Relaxed structures from a DFT study of F at the coincidence interface of W(110) with N-terminated TiN(111)

They can include metastable forms and reference structures, such as a clean host or a free molecule. Learned potentials proposed many of the starting structures, and made any amorphous part.

A slab (FN52Ti39W83), relaxed in r2SCAN with the first 40 atoms held:
175
Lattice="7.3182 2.5874 0 -1.8296 12.9369 0 0 0 32.82" pbc="T T F"
Ti 2.336 8.727 12.336
Ti 2.371 3.548 12.429
Ti 3.816 6.136 12.381
Ti 6.725 6.116 12.4
Ti 0.893 6.17 12.369
Ti -0.59 8.698 12.387
Ti 5.276 8.752 12.35
Ti 0.824 11.266 12.448
Ti 3.778 11.281 12.417
Ti 1.041 0.898 12.542
Ti 5.169 13.826 12.476
Ti 2.218 13.887 12.624
Ti 5.377 3.429 12.681
N -0.628 10.275 13.605
N 2.313 10.326 13.561
N 5.263 10.39 13.591
N 0.978 7.902 13.716
N 3.89 7.937 13.733
N 3.753 12.804 13.714
N 0.683 2.84 13.836
N -0.554 5.393 13.755
N 2.304 5.409 13.773
N 5.158 5.411 13.809
N 0.805 12.801 13.765
N 5.263 15.37 13.791
N 3.524 2.846 13.912
W 0.926 6.328 15.137
W 3.754 6.349 15.145
W 2.668 8.919 15.137
W 5.435 8.913 15.121
W -0.683 11.683 15.092
W 3.881 14.3 15.092
W 2.034 3.805 15.188
W 6.561 6.373 15.163
W -0.006 8.993 15.246
W 4.622 11.542 15.248
W 1.971 11.597 15.151
W 0.138 1.274 15.255
W 2.918 1.257 15.263
W 4.753 3.864 15.308
N -0.563 5.221 6.521
N 2.398 5.216 6.54
N 0.844 7.827 6.5
N 3.801 7.814 6.505
N -0.707 10.447 6.543
N 2.251 10.438 6.52
N 5.207 10.429 6.507
N 0.989 2.637 6.583
N 3.944 2.649 6.603
N 6.897 2.661 6.6
N 5.351 5.218 6.565
N 0.702 13.025 6.586
N 3.657 13.033 6.566
Ti 0.914 4.365 7.315
Ti -0.636 6.947 7.266
Ti 2.318 6.946 7.271
Ti 5.275 6.948 7.297
Ti 0.774 9.543 7.267
Ti 3.732 9.536 7.257
Ti 2.185 12.141 7.321
Ti 5.138 12.139 7.293
Ti 2.469 1.794 7.38
Ti 3.872 4.37 7.354
Ti 6.828 4.375 7.369
Ti -0.769 12.145 7.356
Ti 3.596 14.732 7.383
N 0.909 6.093 8.808
N 3.865 6.076 8.842
N -0.633 8.715 8.808
N 2.319 8.709 8.795
N 5.27 8.695 8.793
N 3.729 11.312 8.838
N 1.054 0.935 8.933
N 2.449 3.498 8.905
N 5.412 3.506 8.926
N 6.814 6.073 8.876
N 0.779 11.312 8.865
N 2.186 13.878 8.922
N 5.133 13.888 8.896
Ti 0.869 7.805 9.939
Ti 2.282 10.373 9.914
Ti 5.239 10.389 9.924
Ti 0.993 2.659 10.01
Ti -0.559 5.229 9.981
Ti 5.337 5.217 10.014
Ti 2.37 5.251 9.979
Ti 3.829 7.803 9.953
Ti -0.674 10.396 9.954
Ti 0.724 13.012 10.04
Ti 3.672 12.995 9.987
Ti 3.955 2.652 10.115
Ti 6.897 2.656 10.091
N 3.788 9.564 11.149
N 0.909 4.391 11.232
N -0.588 6.981 11.157
N 2.356 6.977 11.168
N 5.285 6.977 11.198
N 0.842 9.561 11.162
N 5.21 12.132 11.197
N 2.487 1.779 11.339
N 3.894 4.371 11.307
N 6.834 4.355 11.341
N -0.705 12.127 11.275
N 2.251 12.147 11.252
N 3.638 14.705 11.335
W 0.053 5.138 17.42
W 2.809 5.147 17.439
W -0.865 7.704 17.398
W 1.873 7.702 17.407
W 4.614 7.718 17.406
W 0.971 10.326 17.374
W 3.709 10.303 17.379
W 2.825 12.927 17.416
W 5.543 12.934 17.378
W 1.017 2.572 17.462
W 3.769 2.568 17.488
W 6.514 2.568 17.472
W 5.582 5.166 17.479
W 0.093 12.913 17.454
W 0.05 9.027 19.648
W 0.078 1.265 19.695
W 2.822 1.261 19.686
W 1.891 3.859 19.682
W 4.645 3.856 19.691
W 0.957 6.442 19.662
W 3.709 6.444 19.673
W 6.459 6.446 19.676
W 2.786 9.024 19.653
W 5.528 9.029 19.659
W -0.835 11.605 19.671
W 1.907 11.608 19.665
W 4.639 11.612 19.654
W 3.743 14.196 19.676
W 0.98 2.561 21.907
W 3.728 2.556 21.908
W 6.469 2.557 21.911
W 0.056 5.156 21.905
W 2.804 5.152 21.898
W 5.551 5.152 21.908
W -0.859 7.736 21.902
W 1.883 7.744 21.898
W 4.63 7.74 21.899
W 0.975 10.317 21.906
W 3.722 10.329 21.917
W 0.065 12.895 21.92
W 2.808 12.904 21.905
W 5.556 12.906 21.913
W 4.635 3.855 24.147
W 0.975 6.439 24.138
W 3.719 6.438 24.15
W 6.467 6.443 24.148
W 2.786 9.022 24.14
W 0.067 1.267 24.157
W 2.806 1.265 24.151
W 1.889 3.86 24.151
W 0.028 9.031 24.179
W 5.538 9.03 24.168
W -0.856 11.603 24.185
W 1.891 11.601 24.168
W 4.62 11.605 24.18
W 3.745 14.185 24.164
W 1.003 2.588 26.309
W 3.753 2.575 26.302
W 6.48 2.608 26.278
W 5.571 5.133 26.309
W 0.038 5.162 26.304
W 2.803 5.155 26.31
W -0.829 7.66 26.325
W 1.85 7.747 26.297
W 4.609 7.687 26.282
W 1.023 10.328 26.284
W 3.665 10.322 26.341
W 0.109 12.954 26.278
W 2.753 12.963 26.274
F 5.154 10.949 27.738

A slab (FN52Ti39W82), relaxed in r2SCAN with the first 40 atoms held:
174
Lattice="7.3182 2.5874 0 -1.8296 12.9369 0 0 0 32.82" pbc="T T F"
Ti 2.336 8.727 12.336
Ti 2.371 3.548 12.429
Ti 3.816 6.136 12.381
Ti 6.725 6.116 12.4
Ti 0.893 6.17 12.369
Ti -0.59 8.698 12.387
Ti 5.276 8.752 12.35
Ti 0.824 11.266 12.448
Ti 3.778 11.281 12.417
Ti 1.041 0.898 12.542
Ti 5.169 13.826 12.476
Ti 2.218 13.887 12.624
Ti 5.377 3.429 12.681
N -0.628 10.275 13.605
N 2.313 10.326 13.561
N 5.263 10.39 13.591
N 0.978 7.902 13.716
N 3.89 7.937 13.733
N 3.753 12.804 13.714
N 0.683 2.84 13.836
N -0.554 5.393 13.755
N 2.304 5.409 13.773
N 5.158 5.411 13.809
N 0.805 12.801 13.765
N 5.263 15.37 13.791
N 3.524 2.846 13.912
W 0.926 6.328 15.137
W 3.754 6.349 15.145
W 2.668 8.919 15.137
W 5.435 8.913 15.121
W -0.683 11.683 15.092
W 3.881 14.3 15.092
W 2.034 3.805 15.188
W 6.561 6.373 15.163
W -0.006 8.993 15.246
W 4.622 11.542 15.248
W 1.971 11.597 15.151
W 0.138 1.274 15.255
W 2.918 1.257 15.263
W 4.753 3.864 15.308
N -0.563 5.221 6.521
N 2.398 5.216 6.54
N 0.844 7.827 6.5
N 3.801 7.814 6.505
N -0.707 10.447 6.543
N 2.251 10.438 6.52
N 5.207 10.429 6.507
N 0.989 2.637 6.583
N 3.944 2.649 6.603
N 6.897 2.661 6.6
N 5.351 5.218 6.565
N 0.702 13.025 6.586
N 3.657 13.033 6.566
Ti 0.914 4.365 7.315
Ti -0.636 6.947 7.266
Ti 2.318 6.946 7.271
Ti 5.275 6.948 7.297
Ti 0.774 9.543 7.267
Ti 3.732 9.536 7.257
Ti 2.185 12.141 7.321
Ti 5.138 12.139 7.293
Ti 2.469 1.794 7.38
Ti 3.872 4.37 7.354
Ti 6.828 4.375 7.37
Ti -0.769 12.145 7.356
Ti 3.596 14.732 7.383
N 0.909 6.094 8.808
N 3.864 6.076 8.842
N -0.633 8.715 8.809
N 2.319 8.709 8.795
N 5.27 8.695 8.793
N 3.729 11.312 8.838
N 1.054 0.935 8.933
N 2.449 3.498 8.905
N 5.412 3.506 8.926
N 6.814 6.073 8.876
N 0.779 11.312 8.865
N 2.186 13.878 8.922
N 5.133 13.888 8.896
Ti 0.868 7.805 9.938
Ti 2.282 10.373 9.914
Ti 5.239 10.389 9.924
Ti 0.993 2.66 10.011
Ti -0.559 5.229 9.981
Ti 5.338 5.217 10.014
Ti 2.37 5.251 9.979
Ti 3.829 7.803 9.953
Ti -0.674 10.396 9.954
Ti 0.723 13.013 10.04
Ti 3.672 12.995 9.987
Ti 3.956 2.652 10.115
Ti 6.897 2.656 10.091
N 3.788 9.565 11.149
N 0.909 4.391 11.232
N -0.588 6.981 11.157
N 2.356 6.977 11.168
N 5.285 6.976 11.198
N 0.842 9.561 11.162
N 5.21 12.132 11.197
N 2.487 1.779 11.339
N 3.894 4.372 11.307
N 6.834 4.355 11.341
N -0.705 12.127 11.275
N 2.251 12.148 11.252
N 3.638 14.705 11.335
W 0.054 5.139 17.42
W 2.812 5.149 17.438
W -0.863 7.706 17.4
W 1.875 7.705 17.409
W 4.616 7.72 17.407
W 0.973 10.327 17.375
W 3.711 10.307 17.381
W 2.827 12.927 17.417
W 5.544 12.932 17.379
W 1.019 2.572 17.461
W 3.77 2.566 17.486
W 6.516 2.567 17.471
W 5.582 5.165 17.48
W 0.095 12.912 17.455
W 0.083 1.264 19.694
W 2.831 1.262 19.687
W 1.895 3.86 19.681
W 4.651 3.86 19.689
W 0.958 6.445 19.663
W 3.711 6.447 19.673
W 6.464 6.448 19.672
W 0.054 9.03 19.652
W 2.787 9.028 19.65
W 5.529 9.031 19.657
W -0.828 11.606 19.672
W 1.91 11.608 19.671
W 4.643 11.615 19.658
W 3.748 14.199 19.677
W 0.983 2.561 21.899
W 3.73 2.554 21.909
W 6.476 2.554 21.913
W 5.554 5.15 21.901
W 0.057 5.155 21.898
W 2.804 5.154 21.892
W 1.887 7.745 21.893
W 4.627 7.743 21.893
W -0.85 7.75 21.913
W 0.985 10.317 21.917
W 3.728 10.329 21.918
W 0.069 12.895 21.923
W 2.817 12.897 21.917
W 5.556 12.909 21.915
W 2.837 1.281 24.131
W 1.893 3.856 24.143
W 4.638 3.863 24.137
W 0.979 6.436 24.146
W 3.724 6.435 24.138
W 6.468 6.435 24.14
W 5.549 9.02 24.145
W 0.079 1.263 24.162
W 0.054 9.041 24.17
W 2.789 9.05 24.164
W -0.822 11.615 24.163
W 1.871 11.627 24.191
W 4.656 11.622 24.201
W 3.758 14.193 24.18
W -0.9 7.62 26.235
W 3.706 10.294 26.236
W 2.772 12.927 26.247
W 1.018 2.581 26.271
W 3.773 2.577 26.286
W 6.467 2.628 26.297
W 0.016 5.133 26.299
W 2.8 5.126 26.309
W 5.565 5.143 26.307
W 1.863 7.658 26.254
W 4.587 7.692 26.293
W 0.138 12.954 26.319
F -1.27 12.222 27.666

A slab (FN52Ti39W83), relaxed in r2SCAN with the first 40 atoms held:
175
Lattice="7.3182 2.5874 0 -1.8296 12.9369 0 0 0 32.82" pbc="T T F"
Ti 2.336 8.727 12.336
Ti 2.371 3.548 12.429
Ti 3.816 6.136 12.381
Ti 6.725 6.116 12.4
Ti 0.893 6.17 12.369
Ti -0.59 8.698 12.387
Ti 5.276 8.752 12.35
Ti 0.824 11.266 12.448
Ti 3.778 11.281 12.417
Ti 1.041 0.898 12.542
Ti 5.169 13.826 12.476
Ti 2.218 13.887 12.624
Ti 5.377 3.429 12.681
N -0.628 10.275 13.605
N 2.313 10.326 13.561
N 5.263 10.39 13.591
N 0.978 7.902 13.716
N 3.89 7.937 13.733
N 3.753 12.804 13.714
N 0.683 2.84 13.836
N -0.554 5.393 13.755
N 2.304 5.409 13.773
N 5.158 5.411 13.809
N 0.805 12.801 13.765
N 5.263 15.37 13.791
N 3.524 2.846 13.912
W 0.926 6.328 15.137
W 3.754 6.349 15.145
W 2.668 8.919 15.137
W 5.435 8.913 15.121
W -0.683 11.683 15.092
W 3.881 14.3 15.092
W 2.034 3.805 15.188
W 6.561 6.373 15.163
W -0.006 8.993 15.246
W 4.622 11.542 15.248
W 1.971 11.597 15.151
W 0.138 1.274 15.255
W 2.918 1.257 15.263
W 4.753 3.864 15.308
F 3.699 9.542 3.86
Ti 3.706 9.542 5.623
N 3.786 7.803 6.381
N 2.224 10.443 6.387
N 5.206 10.423 6.367
N -0.575 5.235 6.523
N 0.823 7.824 6.502
N 0.994 2.651 6.595
N 3.95 2.655 6.612
N 6.898 2.664 6.612
N 2.389 5.244 6.559
N 5.346 5.244 6.573
N -0.714 10.42 6.562
N 0.712 13.01 6.598
N 3.662 13.025 6.569
Ti -0.708 6.954 7.242
Ti 0.815 9.539 7.247
Ti 0.913 4.385 7.329
Ti 2.326 7.007 7.26
Ti 5.231 6.999 7.266
Ti 2.206 12.093 7.287
Ti 5.117 12.077 7.264
Ti 2.474 1.787 7.38
Ti 3.867 4.387 7.356
Ti 6.824 4.39 7.368
Ti -0.768 12.126 7.359
Ti 3.599 14.734 7.391
N 0.909 6.08 8.823
N 3.865 6.097 8.823
N -0.668 8.693 8.787
N 2.26 8.675 8.835
N 5.324 8.656 8.838
N 0.791 11.291 8.841
N 1.062 0.933 8.938
N -0.492 3.477 8.888
N 2.454 3.501 8.908
N 5.414 3.51 8.927
N 3.721 11.37 8.889
N 2.185 13.891 8.933
N 5.136 13.9 8.908
Ti 2.293 10.331 9.835
Ti 0.857 7.776 9.938
Ti 3.827 7.816 9.901
Ti -0.682 10.381 9.948
Ti 5.207 10.362 9.851
Ti 1 2.656 10.009
Ti -0.553 5.213 9.987
Ti 5.346 5.222 10.016
Ti 2.37 5.257 9.987
Ti 0.735 13.007 10.039
Ti 3.669 12.995 9.985
Ti 3.956 2.658 10.109
Ti 6.905 2.654 10.088
N 3.784 9.561 11.132
N 0.914 4.386 11.24
N -0.602 6.984 11.16
N 2.359 6.979 11.164
N 5.277 6.979 11.196
N 0.843 9.56 11.154
N 5.211 12.129 11.198
N 2.491 1.776 11.34
N 3.898 4.373 11.308
N 6.836 4.356 11.342
N -0.702 12.122 11.271
N 2.247 12.153 11.259
N 3.639 14.714 11.344
W 0.053 5.139 17.42
W 2.81 5.149 17.44
W -0.864 7.707 17.399
W 1.873 7.703 17.407
W 4.614 7.719 17.406
W 0.971 10.329 17.373
W 3.709 10.305 17.379
W 2.825 12.93 17.416
W 5.542 12.936 17.377
W 1.016 2.575 17.462
W 3.769 2.57 17.488
W 6.514 2.571 17.472
W 5.581 5.168 17.479
W 0.093 12.916 17.455
W 0.05 9.03 19.645
W 0.078 1.27 19.695
W 2.822 1.266 19.686
W 1.892 3.863 19.684
W 4.644 3.861 19.694
W 0.959 6.445 19.664
W 3.708 6.446 19.674
W 6.46 6.45 19.679
W 2.787 9.028 19.651
W 5.528 9.03 19.657
W -0.834 11.61 19.67
W 1.907 11.612 19.663
W 4.639 11.616 19.652
W 3.744 14.201 19.676
W 0.981 2.566 21.913
W 3.729 2.561 21.912
W 6.47 2.564 21.911
W 0.056 5.157 21.906
W 2.803 5.157 21.904
W 5.551 5.155 21.911
W -0.857 7.739 21.896
W 1.881 7.745 21.895
W 4.629 7.743 21.902
W 0.978 10.321 21.902
W 3.723 10.332 21.911
W 0.065 12.903 21.918
W 2.811 12.91 21.903
W 5.555 12.909 21.909
W 0.972 6.445 24.147
W 2.799 9.029 24.148
W 0.069 1.272 24.163
W 2.815 1.272 24.155
W 1.888 3.864 24.157
W 4.638 3.859 24.153
W 3.72 6.44 24.155
W 6.464 6.446 24.159
W 0.034 9.044 24.159
W 5.544 9.03 24.157
W -0.852 11.612 24.177
W 1.893 11.617 24.156
W 4.637 11.623 24.171
W 3.752 14.19 24.164
W 1.01 2.588 26.313
W 3.765 2.563 26.3
W 6.487 2.612 26.28
W 5.569 5.144 26.314
W 0.04 5.16 26.312
W 2.804 5.152 26.316
W -0.876 7.687 26.276
W 1.848 7.739 26.297
W 4.601 7.717 26.311
W 0.985 10.337 26.268
W 3.668 10.288 26.273
W 0.117 12.95 26.276
W 2.804 12.902 26.273

A slab (N52Ti39W83), relaxed in r2SCAN with the first 40 atoms held:
174
Lattice="7.3182 2.5874 0 -1.8296 12.9369 0 0 0 32.82" pbc="T T F"
Ti 2.336 8.727 12.336
Ti 2.371 3.548 12.429
Ti 3.816 6.136 12.381
Ti 6.725 6.116 12.4
Ti 0.893 6.17 12.369
Ti -0.59 8.698 12.387
Ti 5.276 8.752 12.35
Ti 0.824 11.266 12.448
Ti 3.778 11.281 12.417
Ti 1.041 0.898 12.542
Ti 5.169 13.826 12.476
Ti 2.218 13.887 12.624
Ti 5.377 3.429 12.681
N -0.628 10.275 13.605
N 2.313 10.326 13.561
N 5.263 10.39 13.591
N 0.978 7.902 13.716
N 3.89 7.937 13.733
N 3.753 12.804 13.714
N 0.683 2.84 13.836
N -0.554 5.393 13.755
N 2.304 5.409 13.773
N 5.158 5.411 13.809
N 0.805 12.801 13.765
N 5.263 15.37 13.791
N 3.524 2.846 13.912
W 0.926 6.328 15.137
W 3.754 6.349 15.145
W 2.668 8.919 15.137
W 5.435 8.913 15.121
W -0.683 11.683 15.092
W 3.881 14.3 15.092
W 2.034 3.805 15.188
W 6.561 6.373 15.163
W -0.006 8.993 15.246
W 4.622 11.542 15.248
W 1.971 11.597 15.151
W 0.138 1.274 15.255
W 2.918 1.257 15.263
W 4.753 3.864 15.308
Ti 3.711 9.543 5.755
N 3.787 7.826 6.392
N 2.24 10.425 6.397
N 5.191 10.415 6.376
N -0.57 5.232 6.53
N 0.812 7.815 6.512
N 1 2.65 6.593
N 3.953 2.66 6.609
N 6.907 2.662 6.61
N 2.39 5.257 6.559
N 5.353 5.253 6.574
N -0.713 10.408 6.566
N 0.726 13.005 6.599
N 3.665 13.026 6.573
Ti 0.924 4.374 7.348
Ti -0.694 6.93 7.292
Ti 2.309 6.993 7.299
Ti 5.252 6.981 7.303
Ti 0.791 9.522 7.29
Ti 2.204 12.113 7.322
Ti 5.112 12.101 7.305
Ti 2.48 1.79 7.393
Ti 3.871 4.388 7.368
Ti 6.833 4.387 7.381
Ti -0.764 12.128 7.374
Ti 3.602 14.744 7.405
N 0.908 6.09 8.808
N 3.863 6.102 8.815
N -0.661 8.695 8.782
N 2.26 8.679 8.834
N 5.326 8.659 8.837
N 0.793 11.288 8.834
N 1.06 0.932 8.926
N 2.452 3.506 8.894
N 5.414 3.511 8.913
N 6.822 6.072 8.873
N 3.724 11.374 8.886
N 2.185 13.886 8.917
N 5.138 13.893 8.893
Ti 3.828 7.825 9.913
Ti 2.297 10.338 9.853
Ti 5.21 10.373 9.877
Ti 0.998 2.657 10.023
Ti -0.552 5.217 9.997
Ti 5.345 5.222 10.024
Ti 2.371 5.257 9.995
Ti 0.856 7.787 9.957
Ti -0.679 10.393 9.97
Ti 3.669 13.002 10.001
Ti 3.953 2.658 10.114
Ti 6.904 2.659 10.094
Ti 0.732 13.013 10.053
N 3.784 9.562 11.136
N 0.914 4.387 11.24
N -0.601 6.984 11.165
N 2.361 6.979 11.168
N 5.277 6.979 11.197
N 0.845 9.563 11.158
N 5.211 12.129 11.2
N 2.49 1.778 11.338
N 3.896 4.374 11.306
N 6.834 4.357 11.34
N -0.703 12.123 11.271
N 2.247 12.152 11.258
N 3.639 14.715 11.341
W 0.052 5.139 17.42
W 2.81 5.149 17.44
W -0.864 7.706 17.399
W 1.873 7.703 17.407
W 4.613 7.719 17.407
W 0.971 10.328 17.373
W 3.709 10.305 17.379
W 2.825 12.93 17.416
W 5.542 12.936 17.377
W 1.015 2.575 17.462
W 3.769 2.57 17.488
W 6.513 2.571 17.472
W 5.58 5.168 17.479
W 0.093 12.916 17.455
W 0.049 9.03 19.645
W 0.078 1.27 19.695
W 2.822 1.266 19.686
W 1.891 3.863 19.684
W 4.643 3.861 19.694
W 0.958 6.445 19.664
W 3.708 6.446 19.674
W 6.459 6.45 19.679
W 2.786 9.028 19.651
W 5.527 9.03 19.658
W -0.834 11.61 19.67
W 1.906 11.613 19.663
W 4.638 11.616 19.652
W 3.743 14.201 19.676
W 0.98 2.566 21.913
W 3.728 2.561 21.912
W 6.469 2.564 21.912
W 0.054 5.158 21.907
W 2.801 5.158 21.905
W 5.55 5.156 21.912
W -0.859 7.739 21.896
W 1.879 7.745 21.895
W 4.627 7.743 21.902
W 0.977 10.321 21.902
W 3.722 10.332 21.912
W 0.064 12.903 21.919
W 2.81 12.91 21.903
W 5.554 12.909 21.909
W 0.97 6.445 24.148
W 2.797 9.029 24.148
W 0.067 1.273 24.163
W 2.813 1.272 24.156
W 1.886 3.864 24.158
W 4.636 3.859 24.154
W 3.718 6.44 24.155
W 6.462 6.446 24.16
W 0.032 9.044 24.159
W 5.542 9.03 24.158
W -0.853 11.612 24.177
W 1.891 11.617 24.156
W 4.635 11.623 24.172
W 3.75 14.19 24.164
W 1.008 2.588 26.314
W 3.763 2.563 26.3
W 6.485 2.612 26.281
W 5.567 5.144 26.314
W 0.038 5.16 26.313
W 2.802 5.152 26.317
W -0.878 7.687 26.277
W 1.846 7.739 26.298
W 4.599 7.717 26.311
W 0.983 10.337 26.269
W 3.666 10.288 26.273
W 2.802 12.902 26.273
W 0.115 12.95 26.277

A slab (N52Ti39W83), relaxed in r2SCAN with the first 40 atoms held:
174
Lattice="7.3182 2.5874 0 -1.8296 12.9369 0 0 0 32.82" pbc="T T F"
Ti 2.336 8.727 12.336
Ti 2.371 3.548 12.429
Ti 3.816 6.136 12.381
Ti 6.725 6.116 12.4
Ti 0.893 6.17 12.369
Ti -0.59 8.698 12.387
Ti 5.276 8.752 12.35
Ti 0.824 11.266 12.448
Ti 3.778 11.281 12.417
Ti 1.041 0.898 12.542
Ti 5.169 13.826 12.476
Ti 2.218 13.887 12.624
Ti 5.377 3.429 12.681
N -0.628 10.275 13.605
N 2.313 10.326 13.561
N 5.263 10.39 13.591
N 0.978 7.902 13.716
N 3.89 7.937 13.733
N 3.753 12.804 13.714
N 0.683 2.84 13.836
N -0.554 5.393 13.755
N 2.304 5.409 13.773
N 5.158 5.411 13.809
N 0.805 12.801 13.765
N 5.263 15.37 13.791
N 3.524 2.846 13.912
W 0.926 6.328 15.137
W 3.754 6.349 15.145
W 2.668 8.919 15.137
W 5.435 8.913 15.121
W -0.683 11.683 15.092
W 3.881 14.3 15.092
W 2.034 3.805 15.188
W 6.561 6.373 15.163
W -0.006 8.993 15.246
W 4.622 11.542 15.248
W 1.971 11.597 15.151
W 0.138 1.274 15.255
W 2.918 1.257 15.263
W 4.753 3.864 15.308
N -0.563 5.221 6.521
N 2.398 5.216 6.54
N 0.844 7.827 6.5
N 3.801 7.814 6.505
N -0.707 10.447 6.543
N 2.251 10.438 6.52
N 5.207 10.429 6.507
N 0.989 2.637 6.583
N 3.944 2.649 6.603
N 6.897 2.661 6.599
N 5.351 5.218 6.565
N 0.701 13.025 6.586
N 3.657 13.033 6.566
Ti 0.914 4.366 7.315
Ti -0.636 6.947 7.266
Ti 2.318 6.946 7.271
Ti 5.275 6.948 7.297
Ti 0.774 9.543 7.267
Ti 3.732 9.536 7.257
Ti 2.185 12.141 7.321
Ti 5.138 12.139 7.293
Ti 2.469 1.794 7.38
Ti 3.872 4.37 7.354
Ti 6.828 4.375 7.369
Ti -0.769 12.145 7.356
Ti 3.596 14.732 7.383
N 0.909 6.093 8.808
N 3.864 6.076 8.842
N -0.633 8.715 8.809
N 2.319 8.709 8.795
N 5.27 8.695 8.793
N 3.729 11.312 8.838
N 1.054 0.935 8.933
N 2.449 3.498 8.905
N 5.412 3.506 8.926
N 6.814 6.073 8.876
N 0.778 11.312 8.865
N 2.186 13.878 8.922
N 5.133 13.888 8.896
Ti 0.869 7.805 9.939
Ti 2.282 10.373 9.914
Ti 5.239 10.389 9.924
Ti 0.993 2.659 10.01
Ti -0.559 5.229 9.981
Ti 5.337 5.217 10.014
Ti 2.37 5.251 9.979
Ti 3.829 7.802 9.953
Ti -0.674 10.396 9.954
Ti 0.724 13.013 10.04
Ti 3.672 12.995 9.987
Ti 3.955 2.652 10.115
Ti 6.897 2.656 10.091
N 3.788 9.565 11.149
N 0.909 4.391 11.232
N -0.588 6.981 11.157
N 2.356 6.977 11.168
N 5.285 6.976 11.198
N 0.842 9.561 11.162
N 5.21 12.132 11.197
N 2.487 1.779 11.339
N 3.894 4.371 11.307
N 6.834 4.355 11.341
N -0.705 12.127 11.275
N 2.251 12.147 11.252
N 3.638 14.705 11.335
W 0.053 5.138 17.42
W 2.81 5.148 17.44
W -0.864 7.705 17.399
W 1.873 7.703 17.407
W 4.614 7.718 17.406
W 0.972 10.328 17.373
W 3.709 10.304 17.379
W 2.825 12.928 17.416
W 5.543 12.935 17.377
W 1.016 2.574 17.463
W 3.769 2.569 17.488
W 6.514 2.57 17.472
W 5.581 5.167 17.479
W 0.094 12.915 17.454
W 0.051 9.029 19.645
W 0.079 1.268 19.695
W 2.823 1.265 19.686
W 1.892 3.861 19.684
W 4.644 3.859 19.694
W 0.96 6.444 19.664
W 3.709 6.445 19.674
W 6.461 6.448 19.679
W 2.788 9.026 19.651
W 5.528 9.029 19.658
W -0.833 11.609 19.67
W 1.907 11.611 19.663
W 4.64 11.614 19.652
W 3.744 14.2 19.676
W 0.981 2.565 21.913
W 3.729 2.559 21.912
W 6.471 2.562 21.911
W 0.056 5.156 21.907
W 2.803 5.156 21.905
W 5.551 5.154 21.912
W -0.857 7.737 21.896
W 1.881 7.744 21.895
W 4.629 7.742 21.902
W 0.979 10.319 21.902
W 3.723 10.33 21.912
W 0.065 12.901 21.919
W 2.812 12.909 21.903
W 5.556 12.908 21.909
W 0.972 6.443 24.148
W 2.8 9.028 24.148
W 0.069 1.271 24.163
W 2.815 1.27 24.156
W 1.888 3.862 24.158
W 4.638 3.857 24.153
W 3.72 6.439 24.155
W 6.464 6.445 24.16
W 0.034 9.043 24.159
W 5.544 9.029 24.158
W -0.852 11.611 24.177
W 1.893 11.616 24.157
W 4.637 11.622 24.172
W 3.752 14.188 24.165
W 1.009 2.587 26.314
W 3.764 2.561 26.3
W 6.487 2.61 26.281
W 5.569 5.143 26.314
W 0.04 5.159 26.313
W 2.804 5.151 26.317
W -0.876 7.685 26.277
W 1.848 7.737 26.298
W 4.601 7.715 26.311
W 0.985 10.335 26.269
W 3.668 10.287 26.274
W 0.117 12.948 26.276
W 2.803 12.901 26.274
